Relaxed crystal structures

CaCoPH (P4/nmm), relaxed in r2SCAN:
{"group": "P4/nmm", "origin": 2, "cell": {"a": 3.764, "c": 7.86}, "sites": [["Ca", "2c", 0.25, 0.25, 0.3397], ["Co", "2a", 0.75, 0.25, 0], ["P", "2c", 0.25, 0.25, 0.8561], ["H", "2b", 0.75, 0.25, 0.5]]}

Co9H (P-3m1), relaxed in r2SCAN:
{"group": "P-3m1", "cell": {"a": 7.485, "c": 4.046}, "sites": [["Co", "6i", 0.1105, 0.8895, 0.2562], ["Co", "6i", 0.446, 0.554, 0.2598], ["Co", "6i", 0.7805, 0.2195, 0.2586], ["H", "2d", "1/3", "2/3", -0.004]]}
